Relaxed point defects in NbGe2 (P6222)

Each is one defect in a periodic cell, named by the atoms that it adds and removes. Nearby atoms may have rearranged, and its site needn't be the most stable one. Unless it was free, the lattice is the bulk crystal's, which may come from another functional.

One Nb vacancy (Ge48Nb23), relaxed in r2SCAN:
71
Lattice="4.9795 8.6247 0 4.9795 -8.6247 0 0 0 -13.5527" pbc="T T T"
Ge 5.017 -7.242 -13.549
Ge 4.942 -1.383 -13.549
Nb 4.979 4.312 -13.546
Ge 1.348 -0.691 -11.366
Ge 3.631 0.691 -11.366
Nb 6.221 -6.461 -11.271
Ge 3.704 -5.023 -11.303
Ge 6.255 -3.602 -11.303
Nb 3.738 -2.164 -11.271
Ge 6.212 -0.711 -11.286
Ge 8.726 0.711 -11.286
Nb 6.201 2.152 -11.294
Ge 3.712 3.6 -11.292
Ge 6.247 5.025 -11.292
Nb 3.757 6.473 -11.294
Ge 6.245 -5.021 -9.03
Ge 3.713 -3.604 -9.03
Nb 1.244 -2.155 -9.03
Nb 6.23 -2.158 -9.029
Ge 3.765 -0.685 -9.048
Ge 8.755 -0.703 -9.035
Ge 1.214 0.685 -9.048
Ge 6.184 0.703 -9.035
Nb 3.735 2.155 -9.03
Nb 8.709 2.158 -9.029
Ge 6.246 3.602 -9.036
Ge 3.713 5.023 -9.036
Ge 4.987 -7.215 -6.784
Nb 4.979 -4.312 -6.776
Ge 2.49 -2.9 -6.776
Ge 7.469 -2.904 -6.776
Ge 4.972 -1.41 -6.784
Nb 2.49 0 -6.776
Nb 7.469 0 -6.776
Ge 4.972 1.41 -6.768
Ge 2.49 2.9 -6.776
Ge 7.469 2.904 -6.776
Nb 4.979 4.312 -6.777
Ge 4.987 7.215 -6.768
Ge 3.713 -5.023 -4.516
Ge 6.246 -3.602 -4.516
Nb 3.735 -2.155 -4.523
Nb 8.709 -2.158 -4.524
Ge 1.214 -0.685 -4.504
Ge 6.184 -0.703 -4.517
Ge 3.765 0.685 -4.504
Ge 8.755 0.703 -4.517
Nb 1.244 2.155 -4.523
Nb 6.23 2.158 -4.524
Ge 3.713 3.604 -4.522
Ge 6.245 5.021 -4.522
Nb 3.757 -6.473 -2.259
Ge 6.247 -5.025 -2.261
Ge 3.712 -3.6 -2.261
Nb 6.201 -2.152 -2.259
Ge 8.726 -0.711 -2.267
Ge 6.212 0.711 -2.267
Nb 3.738 2.164 -2.282
Nb 6.221 6.461 -2.282
Ge 3.631 -0.691 -2.186
Ge 1.348 0.691 -2.186
Ge 6.255 3.602 -2.25
Ge 3.704 5.023 -2.25
Nb 4.979 -4.312 -0.007
Ge 2.49 -2.876 0
Ge 7.469 -2.9 0
Nb 7.469 0 0
Ge 4.942 1.383 -0.004
Ge 2.49 2.876 0
Ge 7.469 2.9 0
Ge 5.017 7.242 -0.004

One Ge vacancy (Ge47Nb24), relaxed in r2SCAN:
71
Lattice="4.9795 8.6247 0 4.9795 -8.6247 0 0 0 -13.5527" pbc="T T T"
Nb 4.997 -4.229 -13.549
Ge 2.484 -2.931 -13.549
Ge 7.509 -2.931 -13.549
Ge 4.997 -1.396 -13.549
Nb 2.554 -0.047 -13.549
Nb 7.439 -0.047 -13.549
Ge 4.997 1.448 -13.549
Ge 7.693 2.739 -13.535
Nb 4.997 4.306 -13.549
Ge 4.997 7.292 -13.549
Ge 8.855 0.746 -11.437
Ge 3.782 -5.071 -11.308
Ge 6.277 -3.608 -11.286
Nb 3.75 -2.176 -11.297
Ge 1.227 -0.688 -11.323
Ge 6.253 -0.703 -11.278
Ge 3.794 0.691 -11.29
Nb 6.246 2.151 -11.292
Ge 3.698 3.581 -11.326
Ge 6.274 4.992 -11.3
Nb 3.771 6.438 -11.284
Nb 1.29 2.142 -11.203
Ge 8.752 -0.677 -9.086
Nb 3.757 -6.483 -9.027
Ge 6.261 -5.022 -9.016
Ge 3.722 -3.624 -9.038
Nb 1.255 -2.171 -9.04
Nb 6.247 -2.162 -9.028
Ge 3.778 -0.72 -9.035
Ge 1.24 0.676 -9.014
Ge 6.225 0.698 -9.038
Nb 3.738 2.147 -9.034
Ge 6.267 3.599 -9.037
Ge 3.738 4.998 -9.039
Ge 4.997 -7.232 -6.773
Nb 4.997 -4.321 -6.773
Ge 2.496 -2.907 -6.773
Ge 7.497 -2.907 -6.773
Ge 4.997 -1.425 -6.773
Nb 2.509 -0.015 -6.765
Nb 7.484 -0.015 -6.781
Ge 4.997 1.4 -6.773
Ge 2.506 2.891 -6.769
Ge 7.488 2.891 -6.777
Nb 4.997 4.302 -6.773
Ge 4.997 7.21 -6.773
Ge 3.732 -5.022 -4.53
Ge 6.272 -3.624 -4.509
Nb 3.746 -2.162 -4.518
Ge 1.241 -0.677 -4.46
Ge 6.215 -0.72 -4.511
Ge 3.768 0.698 -4.508
Ge 8.754 0.676 -4.532
Nb 1.257 2.142 -4.519
Nb 6.255 2.147 -4.512
Ge 3.727 3.599 -4.509
Ge 6.256 4.998 -4.507
Nb 3.759 6.454 -4.507
Ge 3.716 -3.608 -2.26
Ge 3.741 -0.703 -2.268
Ge 6.2 0.691 -2.256
Nb 8.704 2.143 -2.343
Nb 3.748 2.152 -2.254
Nb 6.223 6.438 -2.261
Ge 6.211 -5.071 -2.237
Nb 6.243 -2.176 -2.249
Ge 8.767 -0.688 -2.223
Ge 6.295 3.581 -2.22
Ge 3.72 4.992 -2.246
Ge 1.138 0.746 -2.109
Ge 2.301 2.739 -0.011
